Relaxed point defects in AlFe3Ti3Sb3 (Imm2)

Each is one defect in a periodic cell, named by the atoms that it adds and removes. Nearby atoms may have rearranged, and its site needn't be the most stable one. Unless it was free, the lattice is the bulk crystal's, which may come from another functional.

One Fe vacancy (Al8Fe23Sb24Ti24), relaxed in r2SCAN:
79
Lattice="8.3584 0 -6.1128 0 0 -12.2255 16.7167 12.5171 -12.2255" pbc="T T T"
Ti 20.912 10.393 -26.031
Sb 18.815 8.469 -25.89
Fe 18.807 10.628 -24.444
Ti 18.796 8.388 -22.979
Sb 16.716 10.328 -22.855
Sb 20.886 10.3 -22.825
Ti 18.672 12.516 -22.748
Fe 12.545 4.347 -21.381
Al 14.626 6.259 -21.355
Fe 12.544 8.169 -21.379
Fe 16.716 8.173 -21.394
Ti 16.718 10.461 -19.951
Ti 20.881 10.396 -19.918
Sb 10.458 4.051 -19.777
Ti 12.541 6.261 -19.755
Sb 14.642 8.466 -19.775
Sb 18.791 8.465 -19.775
Fe 10.447 6.259 -18.398
Fe 14.63 6.259 -18.39
Fe 10.45 1.892 -18.332
Fe 14.618 10.584 -18.317
Fe 18.814 10.583 -18.319
Sb 8.359 6.259 -17.005
Sb 12.534 6.259 -17.002
Ti 10.438 4.13 -16.867
Ti 14.624 8.383 -16.869
Ti 18.81 8.384 -16.87
Sb 8.359 2.19 -16.741
Sb 16.716 10.307 -16.72
Sb 20.905 10.3 -16.713
Ti 6.403 0.001 -16.635
Fe 8.36 4.346 -15.28
Fe 12.531 4.349 -15.266
Fe 12.53 8.17 -15.269
Fe 16.716 8.174 -15.266
Al 10.449 6.258 -15.24
Al 14.624 6.258 -15.243
Sb 6.277 0 -13.906
Ti 4.194 2.122 -13.806
Ti 8.356 2.057 -13.837
Ti 16.714 10.374 -13.834
Sb 6.284 4.053 -13.663
Sb 10.432 4.051 -13.661
Sb 14.616 8.467 -13.663
Ti 8.358 6.259 -13.638
Ti 12.536 6.257 -13.64
Ti 16.716 6.261 -13.646
Fe 10.446 6.259 -12.279
Fe 14.628 6.259 -12.28
Fe 6.261 1.935 -12.206
Fe 10.457 1.932 -12.204
Fe 14.625 10.626 -12.219
Al 4.092 -0.001 -12.132
Sb 8.359 6.259 -10.881
Sb 12.539 6.259 -10.887
Ti 6.265 4.134 -10.757
Ti 10.452 4.135 -10.754
Ti 14.637 8.388 -10.753
Ti 6.243 0 -10.604
Sb 4.17 2.217 -10.6
Sb 8.359 2.21 -10.608
Fe 4.157 0 -9.263
Fe 8.359 4.342 -9.155
Al 10.45 6.26 -9.127
Sb 6.25 0.001 -7.87
Sb 2.082 0.001 -7.793
Ti 4.165 2.125 -7.692
Ti 8.36 2.141 -7.722
Sb 6.261 4.05 -7.55
Fe 6.268 1.891 -6.105
Al 0 0 -6.041
Al 4.266 0.001 -6.019
Ti 6.279 4.129 -4.64
Ti 2.115 0.001 -4.491
Sb 4.189 2.217 -4.487
Fe 0 0 -3.116
Fe 4.201 0 -3.15
Sb 2.108 -0.001 -1.758
Al 0 0 -0.051
